Relaxed structures from a DFT study of SiI3N(C(CH3)(NCH3))(CH3) adsorbed on Ru/Si-terminated CsCl-type RuSi(110)

They can include metastable forms and reference structures, such as a clean host or a free molecule. Learned potentials proposed many of the starting structures, and made any amorphous part.

A slab (C4H9I3N2Ru56Si57), relaxed in rev-vdW-DF2 with the first 56 atoms held:
131
Lattice="14.3579 0 0 -4.786 11.8446 0 0 0 25" pbc="T T F"
Si 3.59 0 6
Si 10.768 0 6
Ru 1.196 0.846 6
Ru 8.375 0.846 6
Si 5.982 1.692 6
Si 13.161 1.692 6
Ru 3.59 2.538 6
Ru 10.768 2.538 6
Si 1.196 3.384 6
Si 8.375 3.384 6
Ru -1.196 4.23 6
Ru 5.982 4.23 6
Si 3.59 5.076 6
Si 10.768 5.076 6
Ru 1.196 5.922 6
Ru 8.375 5.922 6
Si -1.196 6.768 6
Si 5.982 6.768 6
Ru 3.59 7.614 6
Ru 10.768 7.614 6
Si 1.197 8.46 6
Si 8.375 8.46 6
Ru -1.196 9.306 6
Ru 5.982 9.306 6
Si -3.59 10.152 6
Si 3.59 10.152 6
Ru 1.197 10.999 6
Ru 8.375 10.999 6
Si 0 0 8.072
Si 7.179 0 8.072
Ru 4.786 0.846 8.072
Ru 11.965 0.846 8.072
Si 2.393 1.692 8.072
Si 9.572 1.692 8.072
Ru 0 2.538 8.072
Ru 7.179 2.538 8.072
Si 4.786 3.384 8.072
Si 11.965 3.384 8.072
Ru 2.393 4.23 8.072
Ru 9.572 4.23 8.072
Si 0 5.076 8.072
Si 7.179 5.076 8.072
Ru -2.393 5.922 8.072
Ru 4.786 5.922 8.072
Si 2.393 6.768 8.072
Si 9.572 6.768 8.072
Ru 0 7.614 8.072
Ru 7.179 7.614 8.072
Si -2.393 8.46 8.072
Si 4.786 8.46 8.072
Ru 2.393 9.306 8.072
Ru 9.572 9.306 8.072
Si 0 10.152 8.072
Si 7.179 10.152 8.072
Ru -2.393 10.999 8.072
Ru 4.786 10.999 8.072
Ru 1.209 0.853 10.079
Ru 8.354 0.886 10.126
Ru 3.606 2.545 10.077
Ru 10.732 2.583 10.129
Ru -1.202 4.223 10.078
Ru 5.99 4.242 10.148
Ru 1.193 5.922 10.084
Ru 8.411 5.876 10.127
Ru 3.614 7.568 10.126
Ru 10.754 7.613 10.084
Ru -1.197 9.304 10.079
Ru 5.969 9.309 10.076
Ru 1.209 10.995 10.082
Ru 8.376 11.001 10.077
Si 5.975 1.679 10.196
Si 13.172 1.686 10.178
Si 1.191 3.38 10.168
Si 8.381 3.387 10.25
Si 3.58 5.071 10.205
Si 10.771 5.082 10.224
Si -1.194 6.772 10.168
Si 5.985 6.776 10.197
Si 1.19 8.461 10.186
Si 8.381 8.479 10.162
Si 3.588 10.148 10.183
Si -3.589 10.156 10.182
Si -1.202 11.833 10.171
Si 5.985 11.839 10.182
Ru 4.754 0.803 12.112
Ru 11.97 0.848 12.109
Ru 0.013 2.534 12.117
Ru 2.356 4.205 12.116
Ru -2.351 5.951 12.116
Ru -0.018 7.617 12.123
Ru 7.202 7.653 12.093
Ru 2.396 9.292 12.121
Ru 9.569 9.325 12.12
Ru -2.398 10.992 12.119
Ru 4.786 10.997 12.12
Si 9.584 1.664 12.232
Ru 7.145 2.534 12.231
Si 4.712 3.329 12.168
Si 12.025 3.401 12.178
Si 7.215 5.123 12.186
Ru 4.784 5.909 12.238
Si 2.335 6.758 12.237
Si 9.622 6.822 12.243
Si 4.8 8.487 12.24
Si 2.379 11.797 12.244
Si 0.008 0.011 12.303
Si 2.367 1.659 12.339
Ru 9.579 4.239 12.317
Si -0.002 5.074 12.346
Si -2.398 8.479 12.326
Si -0.019 10.122 12.307
Si 7.194 10.181 12.309
H 10.962 2.519 14.624
N 9.822 4.285 14.617
H 11.911 3.988 14.937
H 7.129 7.589 14.886
I 6.989 2.381 14.984
I 4.637 5.794 14.986
C 10.945 3.491 15.134
H 8.855 7.736 15.215
N 8.11 5.757 15.264
C 9.399 5.209 15.43
C 7.943 7.208 15.523
Si 6.777 4.744 15.78
H 10.851 3.31 16.215
H 11.263 5.786 16.358
C 10.2 5.68 16.615
H 7.715 7.434 16.579
H 9.827 6.636 16.995
H 10.123 4.952 17.441
I 6.659 4.667 18.272

A slab (C4H9I3N2Ru56Si57), relaxed in rev-vdW-DF2 with the first 56 atoms held:
131
Lattice="14.3579 0 0 -4.786 11.8446 0 0 0 25" pbc="T T F"
Si 3.59 0 6
Si 10.768 0 6
Ru 1.196 0.846 6
Ru 8.375 0.846 6
Si 5.982 1.692 6
Si 13.161 1.692 6
Ru 3.59 2.538 6
Ru 10.768 2.538 6
Si 1.196 3.384 6
Si 8.375 3.384 6
Ru -1.196 4.23 6
Ru 5.982 4.23 6
Si 3.59 5.076 6
Si 10.768 5.076 6
Ru 1.196 5.922 6
Ru 8.375 5.922 6
Si -1.196 6.768 6
Si 5.982 6.768 6
Ru 3.59 7.614 6
Ru 10.768 7.614 6
Si 1.197 8.46 6
Si 8.375 8.46 6
Ru -1.196 9.306 6
Ru 5.982 9.306 6
Si -3.59 10.152 6
Si 3.59 10.152 6
Ru 1.197 10.999 6
Ru 8.375 10.999 6
Si 0 0 8.072
Si 7.179 0 8.072
Ru 4.786 0.846 8.072
Ru 11.965 0.846 8.072
Si 2.393 1.692 8.072
Si 9.572 1.692 8.072
Ru 0 2.538 8.072
Ru 7.179 2.538 8.072
Si 4.786 3.384 8.072
Si 11.965 3.384 8.072
Ru 2.393 4.23 8.072
Ru 9.572 4.23 8.072
Si 0 5.076 8.072
Si 7.179 5.076 8.072
Ru -2.393 5.922 8.072
Ru 4.786 5.922 8.072
Si 2.393 6.768 8.072
Si 9.572 6.768 8.072
Ru 0 7.614 8.072
Ru 7.179 7.614 8.072
Si -2.393 8.46 8.072
Si 4.786 8.46 8.072
Ru 2.393 9.306 8.072
Ru 9.572 9.306 8.072
Si 0 10.152 8.072
Si 7.179 10.152 8.072
Ru -2.393 10.999 8.072
Ru 4.786 10.999 8.072
Ru 1.191 0.839 10.077
Ru 8.383 0.859 10.148
Ru 3.586 2.538 10.085
Ru 10.805 2.492 10.127
Ru -1.211 4.229 10.084
Ru 6.006 4.184 10.125
Ru 1.196 5.92 10.079
Ru 8.363 5.925 10.076
Ru 3.602 7.611 10.082
Ru 10.769 7.617 10.077
Ru -1.183 9.314 10.08
Ru 5.961 9.347 10.127
Ru 1.213 11.006 10.077
Ru 8.339 11.043 10.129
Si 5.974 1.687 10.204
Si 13.165 1.698 10.223
Si 1.199 3.388 10.167
Si 8.378 3.392 10.197
Si 3.583 5.077 10.186
Si 10.774 5.095 10.163
Si -1.196 6.772 10.182
Si 5.981 6.764 10.183
Si 1.191 8.449 10.171
Si 8.378 8.455 10.182
Si -3.579 10.146 10.178
Si 3.582 10.14 10.196
Si -1.201 11.84 10.168
Si 10.774 0.003 10.25
Ru 4.75 0.82 12.115
Ru 0.042 2.568 12.116
Ru 2.375 4.232 12.123
Ru 9.596 4.268 12.093
Ru -2.396 5.941 12.12
Ru 4.789 5.908 12.121
Ru -0.005 7.608 12.118
Ru 7.179 7.613 12.12
Ru 2.362 9.263 12.112
Ru 9.577 9.307 12.109
Ru -2.38 10.994 12.117
Si 0.06 0.017 12.178
Si 9.608 1.739 12.187
Ru 7.176 2.527 12.237
Si 4.728 3.374 12.236
Si 12.015 3.437 12.244
Si 7.194 5.103 12.24
Si 4.772 8.413 12.243
Si 7.191 10.124 12.232
Ru 4.751 10.997 12.232
Si 2.319 11.79 12.168
Ru 11.975 0.853 12.319
Si 2.391 1.69 12.347
Si -0.005 5.095 12.326
Si 2.374 6.737 12.307
Si 9.585 6.796 12.309
Si -2.385 8.472 12.303
Si -0.027 10.119 12.339
N 12.219 0.897 14.617
H 8.573 10.975 14.623
H -0.049 0.599 14.932
H 9.532 4.2 14.885
I 7.031 2.41 14.985
I 4.592 10.838 14.984
C 13.343 0.102 15.132
H 11.258 4.34 15.218
N 10.504 2.365 15.267
C 11.793 1.814 15.435
C 10.342 3.817 15.524
Si 9.168 1.356 15.782
H 8.467 11.766 16.214
H -0.706 2.375 16.385
C 12.586 2.275 16.631
H 10.113 4.044 16.579
H 12.214 3.232 17.009
H 12.493 1.545 17.453
I 9.048 1.276 18.274

A slab (C4H9I3N2Ru56Si57), relaxed in rev-vdW-DF2 with the first 56 atoms held:
131
Lattice="14.3579 0 0 -4.786 11.8446 0 0 0 25" pbc="T T F"
Si 3.59 0 6
Si 10.768 0 6
Ru 1.196 0.846 6
Ru 8.375 0.846 6
Si 5.982 1.692 6
Si 13.161 1.692 6
Ru 3.59 2.538 6
Ru 10.768 2.538 6
Si 1.196 3.384 6
Si 8.375 3.384 6
Ru -1.196 4.23 6
Ru 5.982 4.23 6
Si 3.59 5.076 6
Si 10.768 5.076 6
Ru 1.196 5.922 6
Ru 8.375 5.922 6
Si -1.196 6.768 6
Si 5.982 6.768 6
Ru 3.59 7.614 6
Ru 10.768 7.614 6
Si 1.197 8.46 6
Si 8.375 8.46 6
Ru -1.196 9.306 6
Ru 5.982 9.306 6
Si -3.59 10.152 6
Si 3.59 10.152 6
Ru 1.197 10.999 6
Ru 8.375 10.999 6
Si 0 0 8.072
Si 7.179 0 8.072
Ru 4.786 0.846 8.072
Ru 11.965 0.846 8.072
Si 2.393 1.692 8.072
Si 9.572 1.692 8.072
Ru 0 2.538 8.072
Ru 7.179 2.538 8.072
Si 4.786 3.384 8.072
Si 11.965 3.384 8.072
Ru 2.393 4.23 8.072
Ru 9.572 4.23 8.072
Si 0 5.076 8.072
Si 7.179 5.076 8.072
Ru -2.393 5.922 8.072
Ru 4.786 5.922 8.072
Si 2.393 6.768 8.072
Si 9.572 6.768 8.072
Ru 0 7.614 8.072
Ru 7.179 7.614 8.072
Si -2.393 8.46 8.072
Si 4.786 8.46 8.072
Ru 2.393 9.306 8.072
Ru 9.572 9.306 8.072
Si 0 10.152 8.072
Si 7.179 10.152 8.072
Ru -2.393 10.999 8.072
Ru 4.786 10.999 8.072
Ru 8.381 0.848 10.081
Ru 1.168 0.888 10.126
Ru 3.586 2.534 10.085
Ru 10.777 2.537 10.085
Ru -1.203 4.228 10.145
Ru 5.983 4.229 10.082
Ru 1.188 5.917 10.078
Ru 8.377 5.927 10.088
Ru 3.58 7.612 10.08
Ru 10.794 7.573 10.124
Ru -1.204 9.306 10.084
Ru 5.988 9.301 10.084
Ru 1.192 11.002 10.082
Ru 8.38 11.001 10.088
Si 3.595 -0.001 10.184
Si 5.982 1.691 10.181
Si 13.155 1.683 10.206
Si 1.205 3.389 10.204
Si 8.37 3.377 10.172
Si 3.598 5.083 10.172
Si 10.758 5.07 10.205
Si -1.191 6.779 10.205
Si 5.982 6.769 10.184
Si 1.203 8.47 10.173
Si 8.371 8.459 10.188
Si -3.591 10.153 10.184
Si 3.59 10.152 10.18
Si 5.976 11.836 10.175
Ru 4.796 0.849 12.125
Ru 11.942 0.816 12.127
Ru 7.177 2.534 12.118
Ru 9.539 4.207 12.12
Ru 2.431 4.255 12.118
Ru 4.789 5.928 12.119
Ru 0.034 7.646 12.117
Ru 7.168 7.61 12.13
Ru 2.396 9.315 12.119
Ru 9.572 9.3 12.12
Ru -2.392 11.007 12.119
Ru 4.781 10.989 12.117
Si 2.433 1.696 12.235
Ru -0.002 2.561 12.233
Si 11.9 3.338 12.193
Si 0.064 5.128 12.16
Ru -2.382 5.919 12.23
Si 9.537 6.761 12.242
Si -2.382 8.496 12.246
Si 9.535 1.663 12.336
Si 4.812 3.398 12.302
Si 7.152 5.063 12.308
Si 2.434 6.802 12.338
Si 4.772 8.458 12.305
Si 7.161 10.12 12.293
Si 0.016 10.179 12.308
Si 2.399 11.841 12.288
Si 9.568 11.821 12.254
H 11.54 0.786 14.646
H 7.258 2.581 14.887
I 0.284 2.83 14.99
I -2.225 5.994 14.988
H 9.124 4.719 15.384
H 7.185 0.911 15.492
N 9.086 1.759 15.597
C 11.63 1.112 15.702
C 7.647 1.892 15.666
N 11.236 2.525 15.854
C 9.838 2.754 15.886
H 12.665 0.966 16.033
Si 12.494 3.7 16.028
H 10.951 0.491 16.298
C 9.352 4.12 16.283
H 7.298 2.268 16.646
H 8.42 4.027 16.856
H 10.072 4.674 16.9
I -1.344 4.15 18.407

A slab (C4H9I3N2Ru56Si57), relaxed in rev-vdW-DF2 with the first 56 atoms held:
131
Lattice="14.3579 0 0 -4.786 11.8446 0 0 0 25" pbc="T T F"
Si 3.59 0 6
Si 10.768 0 6
Ru 1.196 0.846 6
Ru 8.375 0.846 6
Si 5.982 1.692 6
Si 13.161 1.692 6
Ru 3.59 2.538 6
Ru 10.768 2.538 6
Si 1.196 3.384 6
Si 8.375 3.384 6
Ru -1.196 4.23 6
Ru 5.982 4.23 6
Si 3.59 5.076 6
Si 10.768 5.076 6
Ru 1.196 5.922 6
Ru 8.375 5.922 6
Si -1.196 6.768 6
Si 5.982 6.768 6
Ru 3.59 7.614 6
Ru 10.768 7.614 6
Si 1.197 8.46 6
Si 8.375 8.46 6
Ru -1.196 9.306 6
Ru 5.982 9.306 6
Si -3.59 10.152 6
Si 3.59 10.152 6
Ru 1.197 10.999 6
Ru 8.375 10.999 6
Si 0 0 8.072
Si 7.179 0 8.072
Ru 4.786 0.846 8.072
Ru 11.965 0.846 8.072
Si 2.393 1.692 8.072
Si 9.572 1.692 8.072
Ru 0 2.538 8.072
Ru 7.179 2.538 8.072
Si 4.786 3.384 8.072
Si 11.965 3.384 8.072
Ru 2.393 4.23 8.072
Ru 9.572 4.23 8.072
Si 0 5.076 8.072
Si 7.179 5.076 8.072
Ru -2.393 5.922 8.072
Ru 4.786 5.922 8.072
Si 2.393 6.768 8.072
Si 9.572 6.768 8.072
Ru 0 7.614 8.072
Ru 7.179 7.614 8.072
Si -2.393 8.46 8.072
Si 4.786 8.46 8.072
Ru 2.393 9.306 8.072
Ru 9.572 9.306 8.072
Si 0 10.152 8.072
Si 7.179 10.152 8.072
Ru -2.393 10.999 8.072
Ru 4.786 10.999 8.072
Ru 1.197 0.848 10.083
Ru 8.389 0.836 10.15
Ru 3.596 2.54 10.086
Ru 10.749 2.556 10.108
Ru -1.208 4.233 10.084
Ru 6.007 4.203 10.114
Ru 1.2 5.916 10.08
Ru 8.402 5.884 10.12
Ru 3.603 7.615 10.075
Ru 10.757 7.628 10.085
Ru -1.192 9.309 10.078
Ru 5.941 9.377 10.143
Ru 1.207 11.003 10.078
Ru 8.374 10.985 10.078
Si 10.771 0.003 10.223
Si 5.968 1.687 10.201
Si 13.175 1.689 10.161
Si 1.2 3.385 10.178
Si 8.373 3.384 10.227
Si 3.584 5.077 10.184
Si 10.777 5.085 10.194
Si -1.194 6.775 10.174
Si 5.979 6.76 10.181
Si 1.186 8.448 10.162
Si 8.378 8.473 10.182
Si -3.592 10.158 10.189
Si 3.586 10.153 10.222
Si -1.203 11.837 10.171
Ru 4.755 0.812 12.125
Ru 12.019 0.844 12.108
Ru 0.01 2.546 12.114
Ru 2.38 4.221 12.123
Ru 4.77 5.921 12.121
Ru -2.388 5.962 12.117
Ru 0 7.607 12.115
Ru 7.184 7.616 12.101
Ru 2.356 9.252 12.106
Ru 9.571 9.331 12.136
Ru -2.384 10.998 12.119
Si 9.621 1.692 12.2
Ru 7.146 2.539 12.215
Si 4.734 3.375 12.233
Si 12.036 3.398 12.213
Ru 9.621 4.205 12.219
Si 9.579 6.831 12.215
Si 4.795 8.43 12.2
Si 2.316 11.78 12.168
Si 0.05 0.028 12.304
Si 2.377 1.682 12.327
Si 0.003 5.088 12.322
Si 7.156 5.101 12.256
Si 2.36 6.728 12.31
Si -2.366 8.487 12.303
Si 7.183 10.151 12.275
Ru 4.738 11.037 12.332
Si -0.028 10.119 12.356
H 3.058 9.507 14.38
N 4.56 10.962 14.583
I 9.97 4.641 14.919
H 12.326 0.673 15.008
I 6.868 1.977 14.951
H 4.604 8.869 14.986
C 3.911 9.725 15.048
H 12.006 2.408 15.163
N 10.296 1.169 15.309
C 5.102 11.667 15.531
C 11.737 1.421 15.561
Si 9.187 2.423 15.848
H 3.523 9.813 16.071
H 12.001 1.387 16.632
H 5.697 10.082 16.885
C 5.331 11.117 16.919
H 4.398 11.125 17.506
H 6.051 11.734 17.465
I 9.118 2.647 18.343
